Relaxed structures: Ba3Ag5

Films of Ba3Ag5 were cut with (010) or (110) faces. Each has the bulk's composition, and bare surfaces. The in-plane lattice was held at the bulk's, and all atoms relaxed.

The (010) surface of Ba3Ag5 (Cmcm), 11.6 Å film, relaxed in PBEsol:
32
Lattice="16.3434 0 0 0 4.8461 0 0 0 22.3785" pbc="T T F"
Ba 9.767 2.423 6.49
Ba 14.748 2.423 6.49
Ba 4.086 0 6.747
Ag 0.623 0 7.048
Ag 7.548 0 7.048
Ag 12.258 0 7.352
Ag 1.687 2.423 7.735
Ag 6.485 2.423 7.735
Ag 9.827 0 8.795
Ag 14.688 0 8.795
Ag 4.086 2.423 9.154
Ba 12.258 2.423 9.696
Ag 8.781 2.423 9.854
Ag 15.734 2.423 9.854
Ba 1.671 0 10.145
Ba 6.501 0 10.145
Ba 9.842 0 12.233
Ba 14.673 0 12.233
Ag 0.609 2.423 12.525
Ag 7.562 2.423 12.525
Ba 4.086 2.423 12.683
Ag 12.258 2.423 13.225
Ag 1.656 0 13.584
Ag 6.516 0 13.584
Ag 9.858 2.423 14.643
Ag 14.657 2.423 14.643
Ag 4.086 0 15.026
Ag 8.795 0 15.331
Ag 15.72 0 15.331
Ba 12.258 0 15.631
Ba 1.595 2.423 15.889
Ba 6.577 2.423 15.889

The (110) surface of Ba3Ag5 (Cmcm), 8.9 Å film, relaxed in PBEsol:
32
Lattice="16.3434 0 0 0 6.2841 0 0 0 21.0875" pbc="T T F"
Ba 9.582 6.216 6.602
Ba 14.933 6.216 6.602
Ag 1.549 4.788 7.206
Ag 6.623 4.788 7.206
Ag 4.086 3.886 7.719
Ag 8.728 3.015 7.801
Ag 15.787 3.015 7.801
Ba 12.258 3.157 7.866
Ba 4.086 0.692 8.558
Ag 0.759 0.695 8.81
Ag 7.413 0.695 8.81
Ag 12.258 6.217 8.989
Ag 9.88 4.874 9.636
Ag 14.635 4.874 9.636
Ba 1.644 3.923 10.237
Ba 6.528 3.923 10.237
Ba 9.816 1.683 10.85
Ba 14.699 1.683 10.85
Ag 1.709 0.732 11.451
Ag 6.463 0.732 11.451
Ag 4.086 5.674 12.099
Ag 8.931 4.911 12.277
Ag 15.585 4.911 12.277
Ba 12.258 4.914 12.53
Ba 4.086 2.449 13.222
Ag 0.557 2.591 13.287
Ag 7.615 2.591 13.287
Ag 12.258 1.72 13.369
Ag 9.721 0.818 13.881
Ag 14.795 0.818 13.881
Ba 1.41 5.674 14.485
Ba 6.762 5.674 14.485
